Relaxed crystal structures

LiYPdSb (F-43m), relaxed in r2SCAN:
{"group": "F-43m", "cell": {"a": 6.748}, "sites": [["Y", "4a", 0, 0, 0], ["Sb", "4b", 0.5, 0.5, 0.5], ["Pd", "4c", 0.25, 0.25, 0.25], ["Li", "4d", 0.75, 0.75, 0.75]]}

LiYRhSb (F-43m), relaxed in r2SCAN:
{"group": "F-43m", "cell": {"a": 6.62}, "sites": [["Y", "4a", 0, 0, 0], ["Sb", "4b", 0.5, 0.5, 0.5], ["Rh", "4c", 0.25, 0.25, 0.25], ["Li", "4d", 0.75, 0.75, 0.75]]}

Y3Au3Bi2Sb2 (I213), relaxed in r2SCAN:
{"group": "I2_13", "cell": {"a": 10.011}, "sites": [["Y", "12b", 0.3699, 0, 0.25], ["Au", "12b", 0.8795, 0, 0.25], ["Sb", "8a", 0.0869, 0.0869, 0.0869], ["Bi", "8a", 0.3398, 0.3398, 0.3398]]}

Y3Ag3Sb4 (I-43d), relaxed in r2SCAN:
{"group": "I-43d", "cell": {"a": 9.931}, "sites": [["Y", "12a", 0.375, 0, 0.25], ["Ag", "12b", 0.875, 0, 0.25], ["Sb", "16c", 0.0841, 0.0841, 0.0841]]}

Y3Pd4Cu4Sb4 (P-43m), relaxed in r2SCAN:
{"group": "P-43m", "cell": {"a": 6.609}, "sites": [["Y", "3c", 0, 0.5, 0.5], ["Sb", "1b", 0.5, 0.5, 0.5], ["Sb", "3d", 0.5, 0, 0], ["Pd", "4e", 0.2545, 0.2545, 0.2545], ["Cu", "4e", 0.8645, 0.8645, 0.8645]]}

Li4Y3Ni4Sb4 (P-43m), relaxed in r2SCAN:
{"group": "P-43m", "cell": {"a": 6.423}, "sites": [["Y", "3c", 0, 0.5, 0.5], ["Sb", "1b", 0.5, 0.5, 0.5], ["Sb", "3d", 0.5, 0, 0], ["Ni", "4e", 0.2454, 0.2454, 0.2454], ["Li", "4e", 0.8471, 0.8471, 0.8471]]}

Yb2Y2Sb3 (I213), relaxed in r2SCAN:
{"group": "I2_13", "cell": {"a": 9.26}, "sites": [["Y", "8a", 0.0714, 0.0714, 0.0714], ["Yb", "8a", 0.3241, 0.3241, 0.3241], ["Sb", "12b", 0.3704, 0, 0.25]]}
